Relaxed structures: P-4m2 Ga2AsP(100) [zincblende (110)] on Fm-3m PbS(100)

5 cells of Ga2AsP(100) on 6 of PbS(100), with [02-1] along [01-3]; the film is strained by +1.4% and −3.9% in the plane and +0.2% along its normal. The learned potential PET-MAD placed the film on the substrate, for up to three pairs of terminations. DFT then relaxed up to 6 Å on each side of the interface, with the rest of the substrate held and the rest of the film rigid, and the same atoms of each slab alone.

The interface (30 As, 60 Ga, 30 P, 48 Pb and 48 S atoms), relaxed in r2SCAN+rVV10:
216
Lattice="4.2033 8.4066 0 -8.4066 8.4066 0 0 0 60.48" pbc="T T F"
Pb -2.097 2.104 7.494
S -4.197 4.211 7.54
S 0.006 4.211 7.54
Pb -6.301 6.307 7.494
Pb -2.097 6.307 7.494
Pb 2.106 6.307 7.494
S -8.401 8.414 7.54
S -4.197 8.414 7.54
S 0.006 8.414 7.54
Pb -6.3 10.511 7.494
Pb -2.097 10.511 7.494
S -4.197 12.618 7.54
S -2.096 2.099 10.271
Pb -4.201 4.201 10.315
Pb 0.003 4.201 10.315
S -6.3 6.302 10.271
S -2.096 6.302 10.271
S 2.107 6.302 10.271
Pb -8.404 8.404 10.315
Pb -4.201 8.404 10.315
Pb 0.003 8.404 10.315
S -6.3 10.505 10.271
S -2.096 10.505 10.271
Pb -4.201 12.607 10.315
S 0 0 13.424
Pb -2.102 2.102 13.424
S -4.203 4.203 13.424
S 0 4.203 13.424
Pb -6.305 6.305 13.424
Pb -2.102 6.305 13.424
Pb 2.102 6.305 13.424
S -4.203 8.407 13.424
S 0 8.407 13.424
Pb -6.305 10.508 13.424
Pb -2.102 10.508 13.424
S -4.203 12.61 13.424
Pb 0 0 16.396
S -2.102 2.102 16.396
Pb -4.203 4.203 16.396
Pb 0 4.203 16.396
S -6.305 6.305 16.396
S -2.102 6.305 16.396
S 2.102 6.305 16.396
Pb -4.203 8.407 16.396
Pb 0 8.407 16.396
S -6.305 10.508 16.396
S -2.102 10.508 16.396
Pb -4.203 12.61 16.396
S 0 0 19.368
Pb -2.102 2.102 19.368
S -4.203 4.203 19.368
S 0 4.203 19.368
Pb -6.305 6.305 19.368
Pb -2.102 6.305 19.368
Pb 2.102 6.305 19.368
S -4.203 8.407 19.368
S 0 8.407 19.368
Pb -6.305 10.508 19.368
Pb -2.102 10.508 19.368
S -4.203 12.61 19.368
Pb 0 0 22.341
S -2.102 2.102 22.341
Pb -4.203 4.203 22.341
Pb 0 4.203 22.341
S -6.305 6.305 22.341
S -2.102 6.305 22.341
S 2.102 6.305 22.341
Pb -4.203 8.407 22.341
Pb 0 8.407 22.341
S -6.305 10.508 22.341
S -2.102 10.508 22.341
Pb -4.203 12.61 22.341
Pb 2.039 6.299 25.23
Pb -2.182 10.506 25.225
S -4.131 12.54 25.189
Pb -2.061 2.132 25.345
S 0.1 4.232 25.298
Pb -6.289 6.369 25.334
S -4.169 8.415 25.297
Pb -6.2 10.503 25.328
S -0.073 12.632 25.329
Pb -2.104 6.319 25.355
S 0.085 8.351 25.358
S 0.002 0.099 25.554
Pb -4.163 4.183 28.137
S -2.095 6.095 28.138
S 1.994 10.572 28.058
S -2.304 14.775 28.067
Pb -0.085 8.666 28.343
Pb -4.31 12.845 28.334
Pb -8.203 8.499 28.36
Pb -0.026 4.148 28.474
S -5.994 10.206 28.617
S -2.332 10.991 29.047
Pb -4.047 7.914 29.122
S 1.459 6.511 29.171
P -5.227 5.878 31.048
Ga -5.762 10.745 30.989
P 0.367 2.759 31.13
P -1.884 7.582 31.131
P 1.227 9.37 31.125
Ga -2.233 12.177 31.071
P -4.498 12.703 31.133
Ga 0.474 7.177 31.216
Ga -0.746 0.785 31.487
Ga -3.035 5.683 31.656
As -4.911 9.274 32.876
Ga -5.856 7.066 33.019
As -4.03 15.973 33.02
Ga -2.535 8.768 33.054
As -1.551 10.954 33.068
Ga -5.072 13.8 33.104
Ga -0.007 3.709 33.221
As 0.999 5.868 33.15
Ga 0.756 10.38 33.163
As -2.35 4.109 33.252
P -5.345 5.911 35.044
Ga 3.731 8.819 35.042
Ga -5.489 10.479 34.974
Ga -2.175 12.213 35.045
P 0.611 2.48 35.102
Ga -3.046 5.516 35.106
Ga 0.324 7.168 35.074
P -1.98 7.595 35.055
P 1.421 9.224 35.096
P -4.476 12.604 35.058
Ga -0.031 3.71 37.017
As -2.378 4.201 37.018
As 0.985 5.882 37.018
Ga -5.915 7.072 37.017
Ga -2.553 8.754 37.017
As -4.9 9.245 37.018
Ga 0.81 10.435 37.017
As -1.537 10.926 37.018
Ga -5.075 13.798 37.017
As -4.059 15.97 37.018
P 0.572 2.524 38.977
Ga -3.006 5.484 38.977
P -5.312 5.887 38.977
Ga 0.357 7.165 38.977
P -1.95 7.568 38.977
Ga 3.719 8.847 38.977
P 1.413 9.25 38.977
Ga -5.528 10.528 38.977
Ga -2.165 12.209 38.977
P -4.472 12.612 38.977
Ga -0.031 3.71 40.936
As -2.378 4.201 40.937
As 0.985 5.882 40.937
Ga -5.915 7.072 40.936
Ga -2.553 8.754 40.936
As -4.9 9.245 40.937
Ga 0.81 10.435 40.936
As -1.537 10.926 40.937
Ga -5.075 13.798 40.936
As -4.059 15.97 40.937
P 0.572 2.524 42.897
Ga -3.006 5.484 42.896
P -5.312 5.887 42.897
Ga 0.357 7.165 42.896
P -1.95 7.568 42.897
Ga 3.719 8.847 42.896
P 1.413 9.25 42.897
Ga -5.528 10.528 42.896
Ga -2.165 12.209 42.896
P -4.472 12.612 42.897
Ga -0.031 3.71 44.856
As -2.378 4.201 44.857
As 0.985 5.882 44.857
Ga -5.915 7.072 44.856
Ga -2.553 8.754 44.856
As -4.9 9.245 44.857
Ga 0.81 10.435 44.856
As -1.537 10.926 44.857
Ga -5.075 13.798 44.856
As -4.059 15.97 44.857
P 0.572 2.524 46.816
Ga -3.006 5.484 46.816
P -5.312 5.887 46.816
Ga 0.357 7.165 46.816
P -1.95 7.568 46.816
Ga 3.719 8.847 46.816
P 1.413 9.25 46.816
Ga -5.528 10.528 46.816
Ga -2.165 12.209 46.816
P -4.472 12.612 46.816
Ga -0.035 3.74 48.742
Ga -5.92 7.102 48.742
Ga -2.557 8.784 48.742
Ga 0.806 10.465 48.742
Ga -5.079 13.828 48.742
As -2.389 4.24 48.807
As 0.974 5.921 48.807
As -4.911 9.284 48.807
As -1.548 10.965 48.807
As -4.07 16.009 48.807
P 0.569 2.528 50.692
P -5.315 5.891 50.692
P -1.953 7.572 50.692
P 1.41 9.253 50.692
P -4.475 12.616 50.692
Ga -3.005 5.48 50.854
Ga 0.357 7.162 50.854
Ga 3.72 8.843 50.854
Ga -5.527 10.524 50.854
Ga -2.165 12.206 50.854
Ga -0.224 4.097 52.217
Ga -6.109 7.46 52.217
Ga -2.746 9.141 52.217
Ga 0.617 10.822 52.217
Ga -5.268 14.185 52.217
As -2.456 4.356 52.981
As 0.907 6.037 52.981
As -4.978 9.4 52.981
As -1.615 11.081 52.981
As -4.137 16.125 52.981

The strained slab of P-4m2 Ga2AsP(100) [zincblende (110)] alone (30 As, 60 Ga and 30 P atoms), relaxed in r2SCAN+rVV10:
120
Lattice="4.2033 8.4066 0 -8.4066 8.4066 0 0 0 35.84" pbc="T T F"
P 0.494 2.664 6.915
P -5.389 6.027 6.915
P -2.028 7.708 6.915
P 1.335 9.389 6.915
P -4.549 12.752 6.915
Ga -0.658 0.765 7.481
Ga -3.179 5.809 7.481
Ga 0.183 7.491 7.482
Ga -5.702 10.854 7.482
Ga -2.339 12.535 7.482
Ga -0.016 3.697 8.991
As -2.366 4.19 9.044
As 0.996 5.871 9.044
Ga -5.901 7.06 8.991
Ga -2.538 8.741 8.991
As -4.888 9.234 9.044
Ga 0.825 10.422 8.991
As -1.525 10.915 9.044
Ga -5.06 13.785 8.991
As -4.048 15.959 9.044
P 0.567 2.53 10.997
Ga -3.008 5.481 11.014
P -5.317 5.893 10.997
Ga 0.355 7.163 11.014
P -1.955 7.574 10.997
Ga 3.717 8.844 11.014
P 1.408 9.255 10.997
Ga -5.53 10.525 11.014
Ga -2.167 12.207 11.014
P -4.477 12.618 10.997
Ga -0.022 3.704 12.96
As -2.369 4.196 12.961
As 0.994 5.877 12.961
Ga -5.906 7.067 12.96
Ga -2.544 8.748 12.96
As -4.891 9.239 12.961
Ga 0.819 10.43 12.96
As -1.528 10.921 12.961
Ga -5.066 13.792 12.96
As -4.05 15.965 12.961
P 0.582 2.519 14.92
Ga -2.997 5.479 14.92
P -5.303 5.882 14.92
Ga 0.366 7.16 14.92
P -1.94 7.563 14.92
Ga 3.728 8.841 14.92
P 1.422 9.244 14.92
Ga -5.519 10.523 14.92
Ga -2.156 12.204 14.92
P -4.463 12.607 14.92
Ga -0.022 3.704 16.88
As -2.369 4.196 16.881
As 0.994 5.877 16.881
Ga -5.906 7.067 16.88
Ga -2.544 8.748 16.88
As -4.891 9.239 16.881
Ga 0.819 10.43 16.88
As -1.528 10.921 16.881
Ga -5.066 13.792 16.88
As -4.05 15.965 16.881
P 0.582 2.519 18.84
Ga -2.997 5.479 18.84
P -5.303 5.882 18.84
Ga 0.366 7.16 18.84
P -1.94 7.563 18.84
Ga 3.728 8.841 18.84
P 1.422 9.244 18.84
Ga -5.519 10.523 18.84
Ga -2.156 12.204 18.84
P -4.463 12.607 18.84
Ga -0.022 3.704 20.8
As -2.369 4.196 20.8
As 0.994 5.877 20.8
Ga -5.906 7.067 20.8
Ga -2.544 8.748 20.8
As -4.891 9.239 20.8
Ga 0.819 10.43 20.8
As -1.528 10.921 20.8
Ga -5.066 13.792 20.8
As -4.05 15.965 20.8
P 0.582 2.519 22.76
Ga -2.997 5.479 22.76
P -5.303 5.882 22.76
Ga 0.366 7.16 22.76
P -1.94 7.563 22.76
Ga 3.728 8.841 22.76
P 1.422 9.244 22.76
Ga -5.519 10.523 22.76
Ga -2.156 12.204 22.76
P -4.463 12.607 22.76
Ga -0.026 3.734 24.686
Ga -5.91 7.097 24.686
Ga -2.548 8.778 24.686
Ga 0.815 10.46 24.686
Ga -5.07 13.822 24.686
As -2.38 4.235 24.75
As 0.983 5.916 24.75
As -4.902 9.279 24.75
As -1.539 10.96 24.75
As -4.061 16.004 24.75
P 0.578 2.523 26.636
P -5.306 5.885 26.636
P -1.944 7.567 26.636
P 1.419 9.248 26.636
P -4.466 12.611 26.636
Ga -2.996 5.475 26.798
Ga 0.367 7.156 26.798
Ga 3.729 8.838 26.798
Ga -5.518 10.519 26.798
Ga -2.155 12.2 26.798
Ga -0.215 4.092 28.16
Ga -6.099 7.454 28.16
Ga -2.737 9.136 28.16
Ga 0.626 10.817 28.16
Ga -5.259 14.18 28.16
As -2.447 4.351 28.925
As 0.916 6.032 28.925
As -4.969 9.395 28.925
As -1.606 11.076 28.925
As -4.128 16.12 28.925

The interface (30 As, 60 Ga, 30 P, 48 Pb and 48 S atoms), relaxed in r2SCAN+rVV10:
216
Lattice="4.2033 8.4066 0 -8.4066 8.4066 0 0 0 60.48" pbc="T T F"
Pb -2.097 2.104 7.343
Pb -6.301 6.307 7.343
Pb -2.097 6.307 7.343
Pb 2.106 6.307 7.343
Pb -6.3 10.511 7.343
Pb -2.097 10.511 7.343
S -4.197 4.211 7.39
S 0.006 4.211 7.39
S -8.401 8.414 7.39
S -4.197 8.414 7.39
S 0.006 8.414 7.39
S -4.197 12.618 7.39
S -2.096 2.099 10.12
S -6.3 6.302 10.12
S -2.096 6.302 10.12
S 2.107 6.302 10.12
S -6.3 10.505 10.12
S -2.096 10.505 10.12
Pb -4.201 4.201 10.164
Pb 0.003 4.201 10.164
Pb -8.404 8.404 10.164
Pb -4.201 8.404 10.164
Pb 0.003 8.404 10.164
Pb -4.201 12.607 10.164
S 0 0 13.273
Pb -2.102 2.102 13.273
S -4.203 4.203 13.273
S 0 4.203 13.273
Pb -6.305 6.305 13.273
Pb -2.102 6.305 13.273
Pb 2.102 6.305 13.273
S -4.203 8.407 13.273
S 0 8.407 13.273
Pb -6.305 10.508 13.273
Pb -2.102 10.508 13.273
S -4.203 12.61 13.273
Pb 0 0 16.246
S -2.102 2.102 16.246
Pb -4.203 4.203 16.246
Pb 0 4.203 16.246
S -6.305 6.305 16.246
S -2.102 6.305 16.246
S 2.102 6.305 16.246
Pb -4.203 8.407 16.246
Pb 0 8.407 16.246
S -6.305 10.508 16.246
S -2.102 10.508 16.246
Pb -4.203 12.61 16.246
S 0 0 19.218
Pb -2.102 2.102 19.218
S -4.203 4.203 19.218
S 0 4.203 19.218
Pb -6.305 6.305 19.218
Pb -2.102 6.305 19.218
Pb 2.102 6.305 19.218
S -4.203 8.407 19.218
S 0 8.407 19.218
Pb -6.305 10.508 19.218
Pb -2.102 10.508 19.218
S -4.203 12.61 19.218
Pb 0 0 22.19
S -2.102 2.102 22.19
Pb -4.203 4.203 22.19
Pb 0 4.203 22.19
S -6.305 6.305 22.19
S -2.102 6.305 22.19
S 2.102 6.305 22.19
Pb -4.203 8.407 22.19
Pb 0 8.407 22.19
S -6.305 10.508 22.19
S -2.102 10.508 22.19
Pb -4.203 12.61 22.19
Pb -6.297 6.307 25.061
Pb 2.128 6.309 25.235
S -8.399 8.405 25.183
S -4.271 8.403 25.222
Pb -6.328 10.506 25.228
Pb -2.066 10.515 25.233
S -4.235 4.234 25.316
S -0.037 4.229 25.3
Pb -2.142 6.295 25.268
Pb 2.09 10.499 25.288
S 0.014 8.39 25.356
S -4.159 12.622 25.35
S 2.131 6.314 28.004
S -2.163 10.427 27.962
S -6.335 10.605 28.014
Pb 0.033 4.206 28.084
S -2.157 6.339 28.076
Pb -4.179 8.458 28.101
S 2.206 10.378 28.143
Pb 0.054 8.334 28.152
Pb 4.126 8.38 28.198
Pb -4.193 12.443 28.169
Pb -4.087 4.284 28.402
S -6.073 6.165 29.158
As 0.626 5.956 31.142
As -5.195 9.277 31.136
As -2.696 4.187 31.208
As -1.849 10.969 31.163
As -4.384 16.058 31.212
Ga -6.231 7.079 31.302
Ga -5.525 14.089 31.837
Ga -0.445 3.984 31.902
Ga -2.983 9.02 31.9
Ga 0.357 10.66 31.946
Ga -5.761 10.399 33.236
Ga -3.322 5.395 33.27
P -5.61 5.832 33.277
Ga 0.088 7.035 33.305
Ga 3.467 8.745 33.294
Ga -2.396 12.124 33.272
P 0.333 2.42 33.414
P -2.208 7.455 33.421
P -4.726 12.513 33.365
P 1.156 9.118 33.453
As -2.655 4.137 35.286
As 0.728 5.799 35.313
Ga -6.166 6.975 35.288
As -5.177 9.174 35.288
As -1.818 10.866 35.304
Ga -5.325 13.71 35.338
As -4.315 15.895 35.302
Ga -0.3 3.631 35.359
Ga -2.827 8.681 35.362
Ga 0.53 10.365 35.373
P 0.307 2.427 37.284
Ga -3.271 5.387 37.283
P -5.578 5.79 37.284
Ga 0.091 7.068 37.283
P -2.215 7.471 37.284
Ga 3.454 8.749 37.283
P 1.148 9.152 37.284
Ga -5.793 10.431 37.283
Ga -2.431 12.112 37.283
P -4.737 12.515 37.284
Ga -0.296 3.613 39.243
As -2.643 4.104 39.244
As 0.72 5.785 39.244
Ga -6.181 6.975 39.243
Ga -2.818 8.657 39.243
As -5.165 9.148 39.244
Ga 0.545 10.338 39.243
As -1.802 10.829 39.244
Ga -5.34 13.7 39.243
As -4.324 15.873 39.244
P 0.307 2.427 41.203
Ga -3.271 5.387 41.203
P -5.578 5.79 41.203
Ga 0.091 7.068 41.203
P -2.215 7.471 41.203
Ga 3.454 8.749 41.203
P 1.148 9.152 41.203
Ga -5.793 10.431 41.203
Ga -2.431 12.112 41.203
P -4.737 12.515 41.203
Ga -0.296 3.613 43.163
As -2.643 4.104 43.164
As 0.72 5.785 43.164
Ga -6.181 6.975 43.163
Ga -2.818 8.657 43.163
As -5.165 9.148 43.164
Ga 0.545 10.338 43.163
As -1.802 10.829 43.164
Ga -5.34 13.7 43.163
As -4.324 15.873 43.164
P 0.307 2.427 45.123
Ga -3.271 5.387 45.123
P -5.578 5.79 45.123
Ga 0.091 7.068 45.123
P -2.215 7.471 45.123
Ga 3.454 8.749 45.123
P 1.148 9.152 45.123
Ga -5.793 10.431 45.123
Ga -2.431 12.112 45.123
P -4.737 12.515 45.123
Ga -0.296 3.613 47.082
As -2.643 4.104 47.083
As 0.72 5.785 47.083
Ga -6.181 6.975 47.082
Ga -2.818 8.657 47.082
As -5.165 9.148 47.083
Ga 0.545 10.338 47.082
As -1.802 10.829 47.083
Ga -5.34 13.7 47.082
As -4.324 15.873 47.083
P 0.293 2.439 49.047
Ga -3.282 5.389 49.03
P -5.592 5.802 49.047
Ga 0.081 7.071 49.03
P -2.229 7.483 49.047
Ga 3.443 8.752 49.03
P 1.133 9.165 49.047
Ga -5.804 10.433 49.03
Ga -2.441 12.114 49.03
P -4.751 12.527 49.047
As -2.641 4.098 51.001
As 0.722 5.779 51.001
As -5.163 9.142 51.001
As -1.8 10.823 51.001
As -4.322 15.867 51.001
Ga -0.291 3.606 51.053
Ga -6.176 6.968 51.053
Ga -2.813 8.65 51.053
Ga 0.55 10.331 51.053
Ga -5.335 13.694 51.053
Ga -3.455 5.718 52.562
Ga -0.092 7.399 52.562
Ga 3.271 9.08 52.562
Ga -5.977 10.762 52.562
Ga -2.614 12.443 52.562
P 0.22 2.573 53.128
P -5.665 5.935 53.128
P -2.302 7.617 53.128
P 1.06 9.298 53.128
P -4.824 12.661 53.128

The strained slab of P-4m2 Ga2AsP(100) [zincblende (110)] alone (30 As, 60 Ga and 30 P atoms), relaxed in r2SCAN+rVV10:
120
Lattice="4.2033 8.4066 0 -8.4066 8.4066 0 0 0 35.84" pbc="T T F"
As -2.728 4.263 6.916
As 0.635 5.946 6.915
As -5.252 9.308 6.914
As -1.89 10.988 6.915
As -4.41 16.034 6.916
Ga -0.496 4.004 7.678
Ga -6.382 7.366 7.678
Ga -3.019 9.047 7.678
Ga 0.343 10.728 7.679
Ga -5.54 14.091 7.679
Ga -3.278 5.385 9.043
Ga 0.085 7.066 9.043
Ga 3.448 8.749 9.044
Ga -5.798 10.43 9.043
Ga -2.436 12.11 9.043
P 0.298 2.435 9.2
P -5.588 5.797 9.201
P -2.225 7.477 9.201
P 1.137 9.159 9.201
P -4.745 12.523 9.202
As -2.661 4.143 11.089
As 0.703 5.824 11.089
As -5.182 9.187 11.089
As -1.819 10.868 11.09
As -4.341 15.912 11.088
Ga -0.306 3.641 11.153
Ga -6.19 7.004 11.153
Ga -2.827 8.685 11.153
Ga 0.535 10.366 11.153
Ga -5.349 13.73 11.154
P 0.301 2.429 13.081
Ga -3.277 5.389 13.08
P -5.584 5.792 13.081
Ga 0.085 7.07 13.08
P -2.221 7.473 13.081
Ga 3.448 8.751 13.08
P 1.142 9.154 13.081
Ga -5.8 10.433 13.08
Ga -2.437 12.114 13.08
P -4.743 12.517 13.081
Ga -0.302 3.615 15.04
As -2.649 4.106 15.041
As 0.714 5.787 15.041
Ga -6.187 6.977 15.04
Ga -2.824 8.659 15.04
As -5.171 9.149 15.041
Ga 0.539 10.34 15.04
As -1.808 10.831 15.041
Ga -5.346 13.702 15.04
As -4.33 15.875 15.041
P 0.301 2.429 17
Ga -3.277 5.389 17
P -5.584 5.792 17
Ga 0.085 7.07 17
P -2.221 7.473 17
Ga 3.448 8.751 17
P 1.142 9.154 17
Ga -5.8 10.433 17
Ga -2.437 12.114 17
P -4.743 12.517 17
Ga -0.302 3.615 18.96
As -2.649 4.106 18.961
As 0.714 5.787 18.961
Ga -6.187 6.977 18.96
Ga -2.824 8.659 18.96
As -5.171 9.149 18.961
Ga 0.539 10.34 18.96
As -1.808 10.831 18.961
Ga -5.346 13.702 18.96
As -4.33 15.875 18.961
P 0.301 2.429 20.92
Ga -3.277 5.389 20.92
P -5.584 5.792 20.92
Ga 0.085 7.07 20.92
P -2.221 7.473 20.92
Ga 3.448 8.751 20.92
P 1.142 9.154 20.92
Ga -5.8 10.433 20.92
Ga -2.437 12.114 20.92
P -4.743 12.517 20.92
Ga -0.302 3.615 22.88
As -2.649 4.106 22.88
As 0.714 5.787 22.88
Ga -6.187 6.977 22.88
Ga -2.824 8.659 22.88
As -5.171 9.149 22.88
Ga 0.539 10.34 22.88
As -1.808 10.831 22.88
Ga -5.346 13.702 22.88
As -4.33 15.875 22.88
P 0.286 2.441 24.844
Ga -3.288 5.391 24.827
P -5.598 5.804 24.844
Ga 0.075 7.072 24.827
P -2.236 7.485 24.844
Ga 3.437 8.754 24.827
P 1.127 9.166 24.844
Ga -5.81 10.435 24.827
Ga -2.447 12.116 24.827
P -4.757 12.529 24.844
As -2.647 4.1 26.798
As 0.716 5.781 26.798
As -5.169 9.144 26.798
As -1.806 10.825 26.798
As -4.328 15.869 26.798
Ga -0.297 3.608 26.85
Ga -6.182 6.97 26.85
Ga -2.819 8.652 26.85
Ga 0.544 10.333 26.85
Ga -5.341 13.695 26.85
Ga -3.461 5.72 28.36
Ga -0.098 7.401 28.36
Ga 3.264 9.082 28.36
Ga -5.983 10.764 28.36
Ga -2.62 12.445 28.36
P 0.214 2.575 28.926
P -5.671 5.937 28.926
P -2.308 7.619 28.926
P 1.054 9.3 28.926
P -4.83 12.662 28.926
